Relaxed crystal structures

ThCl4 (I41/a), relaxed in r2SCAN+rVV10:
{"group": "I4_1/a", "origin": 2, "cell": {"a": 6.382, "c": 12.957}, "sites": [["Th", "4a", 0, 0.25, 0.125], ["Cl", "16f", 0.1623, 0.0267, 0.2981]]}

ThSiO4 (I41/a), relaxed in r2SCAN+rVV10:
{"group": "I4_1/a", "origin": 2, "cell": {"a": 4.992, "c": 11.521}, "sites": [["Th", "4b", 0, 0.25, 0.625], ["Si", "4a", 0, 0.25, 0.125], ["O", "16f", 0.1304, 0.0022, 0.2]]}

PbThF6 (I41/amd), relaxed in r2SCAN+rVV10:
{"group": "I4_1/amd", "origin": 2, "cell": {"a": 8.216, "c": 7.96}, "sites": [["Pb", "4a", 0, 0.75, 0.125], ["Th", "4b", 0, 0.25, 0.375], ["F", "8d", 0, 0, 0.5], ["F", "16h", 0, 0.0631, 0.1539]]}

PbThF6 (I41/a), relaxed in r2SCAN+rVV10:
{"group": "I4_1/a", "origin": 2, "cell": {"a": 6.031, "c": 13.994}, "sites": [["Th", "4a", 0, 0.25, 0.125], ["Pb", "4b", 0, 0.25, 0.625], ["F", "8c", 0, 0, 0], ["F", "16f", 0.1464, -0.0944, 0.1722]]}

SrThF6 (I41/a), relaxed in r2SCAN+rVV10:
{"group": "I4_1/a", "origin": 2, "cell": {"a": 6.022, "c": 13.961}, "sites": [["Th", "4a", 0, 0.25, 0.125], ["Sr", "4b", 0, 0.25, 0.625], ["F", "8c", 0, 0, 0], ["F", "16f", 0.1484, -0.0942, 0.1722]]}

PtThF6 (I41/a), relaxed in r2SCAN+rVV10:
{"group": "I4_1/a", "origin": 2, "cell": {"a": 5.74, "c": 14.98}, "sites": [["Th", "4a", 0, 0.25, 0.125], ["Pt", "4b", 0, 0.25, 0.625], ["F", "8c", 0, 0, 0], ["F", "16f", 0.1903, -0.106, 0.1395]]}

Pt2ThO4 (I41/a), relaxed in r2SCAN+rVV10:
{"group": "I4_1/a", "origin": 2, "cell": {"a": 5.981, "c": 10.086}, "sites": [["Th", "4b", 0, 0.25, 0.625], ["Pt", "8c", 0, 0, 0], ["O", "16f", 0.1593, -0.0574, 0.1771]]}

ThGeO4 (I41/amd), relaxed in r2SCAN+rVV10:
{"group": "I4_1/amd", "origin": 2, "cell": {"a": 7.236, "c": 6.548}, "sites": [["Th", "4a", 0, 0.75, 0.125], ["Ge", "4b", 0, 0.25, 0.375], ["O", "16h", 0, 0.0678, 0.1982]]}
